Relaxed structures: FrLiWO4

One point defect at a time was put into FrLiWO4: Li-on-W antisite; O interstitial. The perfect cell has 28 atoms. Its lattice was held, and the atoms relaxed.

FrLiWO4 (I-4), relaxed in r2SCAN (VASP):
{"group": "I-4", "cell": {"a": 5.979, "c": 8.371}, "sites": [["Fr", "2a", 0, 0, 0], ["Li", "2d", 0, 0.5, 0.75], ["O", "8g", 0.0553, 0.7622, 0.6233], ["W", "2b", 0, 0, 0.5]]}

FrLiWO4 (I-4), relaxed in HSE06 (VASP):
{"group": "I-4", "cell": {"a": 5.986, "c": 8.397}, "sites": [["Fr", "2a", 0, 0, 0], ["Li", "2d", 0, 0.5, 0.75], ["O", "8g", 0.0519, 0.7631, 0.6222], ["W", "2b", 0, 0, 0.5]]}

A neutral Li-on-W antisite in FrLiWO4 (I-4), 28-atom cell, spin-polarized, relaxed in r2SCAN (VASP) (doubtful: the cell's symmetry or starting geometry may have kept it from a lower structure):
{"group": "I-4", "cell": {"a": 8.455, "c": 16.743}, "sites": [["Fr", "4e", 0, 0, 0.2431], ["Fr", "4f", 0, 0.5, 0.0015], ["Li", "2b", 0, 0, 0.5], ["Li", "8g", 0.2389, 0.7577, 0.3831], ["O", "8g", 0.0938, 0.6448, 0.3121], ["O", "8g", 0.1057, 0.1329, 0.0636], ["O", "8g", 0.1084, 0.3656, 0.6879], ["O", "8g", 0.146, 0.15, 0.5134], ["W", "2a", 0, 0, 0], ["W", "2c", 0, 0.5, 0.25], ["W", "2d", 0, 0.5, 0.75]]}

A neutral Li-on-W antisite in FrLiWO4 (I-4), 28-atom cell, spin-polarized, relaxed in PBEsol (VASP):
{"group": "I-4", "cell": {"a": 8.419, "c": 16.59}, "sites": [["Fr", "4e", 0, 0, 0.2406], ["Fr", "4f", 0, 0.5, 0.0017], ["Li", "2b", 0, 0, 0.5], ["Li", "8g", 0.2355, 0.7613, 0.3839], ["O", "8g", 0.0883, 0.6493, 0.3127], ["O", "8g", 0.1046, 0.135, 0.0642], ["O", "8g", 0.1049, 0.3618, 0.6873], ["O", "8g", 0.1433, 0.1542, 0.5109], ["W", "2a", 0, 0, 0], ["W", "2c", 0, 0.5, 0.25], ["W", "2d", 0, 0.5, 0.75]]}

A neutral O interstitial in FrLiWO4 (I-4), 28-atom cell, spin-polarized, relaxed in r2SCAN (VASP):
{"group": "I-4", "cell": {"a": 8.455, "c": 16.743}, "sites": [["Fr", "8g", 0.245, 0.7498, 0.6248], ["Li", "4e", 0, 0, 0.2499], ["Li", "4f", 0, 0.5, 0.0024], ["O", "2d", 0, 0.5, 0.75], ["O", "8g", 0.1028, 0.8407, 0.8125], ["O", "8g", 0.1043, 0.3446, 0.0661], ["O", "8g", 0.1088, 0.3451, 0.5601], ["O", "8g", 0.109, 0.8498, 0.3143], ["W", "8g", 0.2479, 0.7486, 0.8751]]}

A neutral O interstitial in FrLiWO4 (I-4), 28-atom cell, spin-polarized, relaxed in HSE06 (VASP):
{"group": "I-4", "cell": {"a": 8.465, "c": 16.794}, "sites": [["Fr", "8g", 0.2472, 0.7505, 0.6245], ["Li", "4e", 0, 0, 0.2499], ["Li", "4f", 0, 0.5, 0.0013], ["O", "2d", 0, 0.5, 0.75], ["O", "8g", 0.1057, 0.843, 0.8136], ["O", "8g", 0.1065, 0.3458, 0.0655], ["O", "8g", 0.1096, 0.8483, 0.3145], ["O", "8g", 0.1096, 0.3451, 0.5616], ["W", "8g", 0.249, 0.7494, 0.8752]]}
